Relaxed surfaces of HgZnSe2 (I-42d)

Miller indices refer to the conventional cell with roughly a = 5.9 Å, c = 11.8 Å. A slab's termination, or an adsorbate's site, needn't be the most stable one. Unless it was free, the lattice is the bulk crystal's, which may come from another functional.

A (110) slab (6 Hg, 12 Se and 6 Zn atoms), relaxed in r2SCAN:
24
Lattice="7.2045 0 0 -2.3032 6.8264 0 0 0 24.9103" pbc="T T F"
Se 2.621 6.054 6.885
Se -0.112 2.458 7.15
Hg 2.137 3.628 7.688
Zn 6.945 0.147 7.769
Hg 1.418 6.807 9.106
Zn -1.089 3.353 9.193
Se -1.088 5.827 9.243
Se 3.787 2.618 9.499
Se 0.186 2.617 11.213
Zn 2.522 3.376 11.483
Se 2.453 5.839 11.457
Hg -2.255 6.778 11.517
Hg -1.103 3.365 13.394
Zn 1.37 6.789 13.428
Se 3.605 2.426 13.454
Se -0.965 6.031 13.697
Se 2.636 6.031 15.412
Se 0.064 2.414 15.667
Zn -2.241 6.766 15.718
Hg 2.569 3.393 15.805
Zn 5.793 3.56 17.141
Hg 3.288 0.215 17.222
Se -1.263 5.871 17.76
Se 3.772 2.641 18.026

A (102) slab (10 Hg, 20 Se and 10 Zn atoms), relaxed in r2SCAN:
40
Lattice="5.9423 0 0 0 16.6805 0 0 0 22.743" pbc="T T F"
Se 4.511 2.304 6.899
Se 4.645 6.257 7.019
Se 4.27 14.58 7.035
Se 4.383 10.203 7.176
Hg 5.582 0.056 7.631
Zn 5.652 4.219 7.746
Hg 5.586 12.448 7.69
Zn 5.651 8.285 7.789
Hg 3.145 2.067 9.156
Hg 3.143 6.222 9.18
Zn 3.075 10.37 9.223
Se 1.774 12.471 9.236
Zn 3.086 14.568 9.166
Se 1.581 8.407 9.257
Se 1.44 4.148 9.381
Se 1.612 16.547 9.359
Se 4.509 14.693 11.21
Hg 0.052 12.472 11.288
Zn 0.106 16.628 11.303
Se 4.712 2.021 11.371
Zn 0.106 4.096 11.44
Se 4.336 10.362 11.371
Se 4.509 6.031 11.533
Hg 0.052 8.252 11.455
Se 1.612 4.177 13.384
Se 1.44 16.575 13.362
Se 1.774 8.253 13.507
Zn 3.075 10.353 13.52
Se 1.581 12.316 13.486
Hg 3.145 1.976 13.587
Zn 3.086 6.155 13.577
Hg 3.143 14.501 13.563
Zn 5.651 12.439 14.954
Zn 5.652 16.504 14.997
Hg 5.582 3.986 15.112
Hg 5.586 8.275 15.053
Se 4.383 10.52 15.567
Se 4.27 6.143 15.708
Se 4.645 14.466 15.724
Se 4.511 1.739 15.844

A (100) slab (8 Hg, 16 Se and 8 Zn atoms), relaxed in r2SCAN:
32
Lattice="5.9423 0 0 0 11.7045 0 0 0 26.0246" pbc="T T F"
Hg 3.025 2.861 8.295
Se 1.38 7.196 8.301
Zn 2.9 8.86 8.344
Se 4.831 4.505 8.459
Se 4.44 10.502 8.492
Se 1.245 1.225 8.672
Zn 5.942 2.911 10.03
Hg 3.031 5.86 9.996
Hg 5.932 8.805 9.99
Zn 2.937 0.014 10.065
Se 4.405 1.509 11.37
Se 1.332 4.387 11.499
Se 1.691 10.206 11.546
Se 4.47 7.344 11.699
Hg 5.899 11.678 12.937
Zn 0.024 5.86 12.961
Hg 2.928 2.953 13.088
Zn 2.995 8.771 13.063
Se 1.499 7.287 14.326
Se 4.662 4.425 14.479
Se 4.303 10.244 14.526
Se 1.434 1.418 14.654
Zn 2.97 0.015 15.995
Zn 5.908 2.912 15.96
Hg 2.961 5.826 16.035
Hg 0.059 8.771 16.029
Se 4.216 1.701 17.352
Se 1.469 4.128 17.532
Se 1.86 10.125 17.566
Hg 0.054 0.065 17.729
Zn 5.871 5.77 17.681
Se 4.351 7.435 17.723

A (103) slab (16 Hg, 32 Se and 16 Zn atoms), relaxed in r2SCAN with the first 22 atoms held:
64
Lattice="11.0692 0 0 3.19 11.4485 0 0 0 27.1855" pbc="T T F"
Zn 11.723 2.902 11.554
Zn 13.318 8.626 11.554
Se 2.972 3.603 11.962
Se 4.567 9.328 11.962
Zn 4.593 1.804 12.37
Zn 6.188 7.529 12.37
Se 6.81 2.729 12.881
Se 8.405 8.453 12.881
Hg 8.533 0.707 13.185
Hg 10.128 6.431 13.185
Se 10.952 1.77 13.593
Se 12.547 7.494 13.593
Hg 2.998 5.333 14
Hg 4.593 11.058 14
Se 3.923 0.449 14.305
Se 5.518 6.173 14.305
Zn 6.938 4.236 14.816
Zn 8.533 9.96 14.816
Se 9.256 4.937 15.223
Se 10.851 10.661 15.223
Zn 10.877 3.138 15.631
Zn 12.472 8.862 15.631
Se 12.296 10.399 6.922
Hg 3.446 9.543 7.415
Se 5.937 9.362 7.642
Se 4.109 3.635 7.67
Se 7.847 2.411 8.405
Hg 2.1 2.468 8.435
Se 9.373 8.083 8.51
Zn 9.019 0.321 8.833
Zn 5.549 2.048 8.774
Zn 7.064 7.625 8.878
Se 2.124 7.296 9.486
Zn 10.901 6.645 9.617
Se 0.371 1.253 9.698
Hg 3.675 5.266 9.92
Hg 5.499 10.705 9.903
Se 4.717 0.427 10.351
Se 6.225 6.044 10.417
Hg 7.799 3.762 10.623
Hg 9.476 9.623 10.661
Se 10.266 4.817 11.042
Se 11.917 10.612 11.038
Se 3.626 9.837 16.146
Se 2.045 4.028 16.151
Hg 5.227 7.737 16.502
Hg 3.597 1.84 16.578
Se 6.101 3.064 16.784
Se 7.755 8.753 16.811
Hg 7.618 0.872 17.283
Hg 9.495 6.707 17.279
Se 10.296 1.589 17.506
Zn 2.426 5.932 17.567
Se 11.866 7.668 17.7
Zn 6.198 4.897 18.309
Zn 7.882 10.524 18.389
Zn 4.017 10.939 18.356
Hg 9.382 3.512 18.744
Se 4.454 6.436 18.689
Se 2.93 0.63 18.765
Se 8.218 5.538 19.477
Se 9.768 11.426 19.574
Hg 11.976 10.272 19.797
Se 3.243 9.833 20.281
